Relaxed surfaces of Zr2TiN2 (C2/m)

Miller indices refer to the conventional cell with roughly a = 10.2 Å, b = 4.7 Å, c = 6.3 Å, beta = 113.9°. A slab's termination, or an adsorbate's site, needn't be the most stable one. Unless it was free, the lattice is the bulk crystal's, which may come from another functional.

A (010) slab (20 N, 10 Ti and 20 Zr atoms), relaxed in r2SCAN:
50
Lattice="6.2116 0 0 -2.0524 9.2758 0 0 0 24.369" pbc="T T F"
N 3.675 4.597 7.432
N 0.484 4.679 7.432
N 0.185 1.596 7.458
Ti 5.238 3.27 7.539
Ti -1.079 6.006 7.539
N 3.974 7.68 7.458
Zr 4.7 0.152 7.603
Zr 1.984 3.07 7.625
Zr 2.176 6.206 7.625
Zr -0.54 9.124 7.603
N 4.642 0.052 9.844
Ti 3.081 1.364 9.835
Ti 1.078 7.912 9.835
N -0.483 9.224 9.844
Zr 0.08 1.625 9.862
N 1.918 3.048 9.854
Zr 3.656 4.474 9.856
Zr 0.503 4.802 9.856
N 2.241 6.228 9.854
Zr 4.08 7.651 9.862
Zr 4.647 0.182 12.185
N 0.177 1.597 12.185
Zr 2.016 3.028 12.185
Ti 5.226 3.274 12.185
N 3.651 4.587 12.185
N 0.508 4.689 12.185
Ti -1.067 6.002 12.185
Zr 2.143 6.248 12.185
N 3.982 7.678 12.185
Zr -0.488 9.094 12.185
N 4.642 0.052 14.525
Ti 3.081 1.364 14.534
Zr 0.08 1.625 14.507
N 1.918 3.048 14.515
Zr 3.656 4.474 14.513
Zr 0.503 4.802 14.513
N 2.241 6.228 14.515
Zr 4.08 7.651 14.507
Ti 1.078 7.912 14.534
N -0.483 9.224 14.525
Zr 1.984 3.07 16.744
Zr 2.176 6.206 16.744
Zr 4.7 0.152 16.766
Ti 5.238 3.27 16.83
Ti -1.079 6.006 16.83
Zr -0.54 9.124 16.766
N 0.185 1.596 16.911
N 3.675 4.597 16.937
N 0.484 4.679 16.937
N 3.974 7.68 16.911

A (20-1) slab (12 N, 6 Ti and 12 Zr atoms), relaxed in r2SCAN:
30
Lattice="4.6845 0 0 2.3423 6.2116 0 0 0 26.805" pbc="T T F"
N 2.342 1.122 7.473
Zr 4.685 1.077 7.536
N 2.342 5.1 7.576
Zr 4.685 5.174 7.71
Ti 2.342 3.104 7.915
Ti 2.342 1.037 9.637
N 4.685 5.178 9.897
Zr 4.685 2.925 10.013
N 2.342 3.067 9.951
Zr 2.342 5.309 9.961
Zr 4.685 5.302 12.106
Zr 2.342 2.986 12.2
N 2.342 5.218 12.231
N 4.685 3.053 12.261
Ti 4.685 1.034 12.533
Ti 2.342 5.15 14.272
N 2.342 3.131 14.544
N 4.685 0.967 14.574
Zr 4.685 3.198 14.605
Zr 2.342 0.882 14.699
Zr 4.685 0.876 16.844
Zr 2.342 3.259 16.792
N 2.342 1.007 16.908
N 4.685 3.118 16.854
Ti 4.685 5.148 17.168
Ti 4.685 3.08 18.89
Zr 2.342 1.01 19.095
N 4.685 1.085 19.229
Zr 2.342 5.108 19.269
N 4.685 5.063 19.332

A (201) slab (16 N, 8 Ti and 16 Zr atoms), relaxed in r2SCAN:
40
Lattice="4.6845 0 0 -2.3423 9.5002 0 0 0 26.5158" pbc="T T F"
Ti 2.341 7.765 7.573
N -0.001 0.135 7.945
Zr 2.342 0.152 8.307
N 2.342 2.312 8.504
Zr 0 2.193 8.728
N 0 4.474 8.901
Zr 2.342 4.433 8.953
Zr -0.001 6.655 9.303
N 2.341 6.744 9.276
Ti 2.342 8.801 9.936
Ti 2.343 2.042 10.603
N 2.342 4.083 11.042
Zr -0.001 4.143 11.187
Zr 2.342 6.299 11.519
N 0 6.361 11.497
Zr 0 8.641 11.88
N 2.342 8.58 11.95
Zr 0 1.291 12.364
N 2.342 1.342 12.481
Ti 2.342 3.373 12.974
Ti 0 6.127 13.542
N 0 8.158 14.035
Zr 2.342 8.209 14.152
N 0 0.92 14.566
Zr 2.342 0.859 14.636
N 2.342 3.139 15.019
Zr 0.001 3.201 14.997
Zr 2.343 5.357 15.329
N 0 5.417 15.474
Ti 0 7.458 15.913
Ti 0 0.7 16.58
N 0.001 2.756 17.24
Zr 2.343 2.845 17.213
N 2.342 5.026 17.615
Zr 0 5.067 17.563
Zr 2.343 7.307 17.788
N 0 7.188 18.012
Zr 0.001 9.349 18.209
N 2.343 9.365 18.571
Ti 0.001 1.735 18.943

A (101) slab (20 N, 10 Ti and 20 Zr atoms), relaxed in r2SCAN:
50
Lattice="4.6845 0 0 0 13.9137 0 0 0 23.532" pbc="T T F"
N 2.342 1.162 7.454
N 0 12.743 7.547
Zr 0 1.006 7.608
N 0 8.177 7.594
N 2.342 10.488 7.641
Ti 2.342 3.139 7.655
Ti 0 6.185 7.675
Zr 2.342 12.71 7.672
Zr 2.342 8.351 7.905
Zr 0 10.422 7.893
N 2.342 3.439 9.578
Zr 0 3.508 9.564
Zr 2.342 5.717 9.567
N 0 5.8 9.595
N 0 1.177 9.71
Ti 0 7.898 9.718
Zr 2.342 1.115 9.839
Ti 2.342 10.678 9.762
N 2.342 12.761 9.775
Zr 0 12.843 9.892
Ti 0 1.427 11.737
N 0 8.094 11.733
Zr 2.342 8.151 11.705
Zr 0 10.359 11.691
N 2.342 10.405 11.748
N 0 3.521 11.784
Zr 2.342 3.567 11.841
Zr 0 5.774 11.827
N 2.342 5.832 11.799
Ti 2.342 12.498 11.795
Zr 2.342 1.083 13.64
Zr 0 12.811 13.693
N 0 1.164 13.757
Ti 0 3.248 13.77
Ti 2.342 6.028 13.814
N 2.342 12.748 13.822
N 2.342 8.126 13.937
Zr 0 8.209 13.965
Zr 2.342 10.418 13.968
N 0 10.486 13.954
Zr 2.342 3.503 15.639
Zr 0 5.575 15.627
Zr 0 1.215 15.86
N 0 3.437 15.891
N 2.342 5.749 15.938
Ti 2.342 7.741 15.857
Ti 0 10.787 15.877
Zr 2.342 12.92 15.924
N 2.342 1.183 15.985
N 0 12.764 16.078
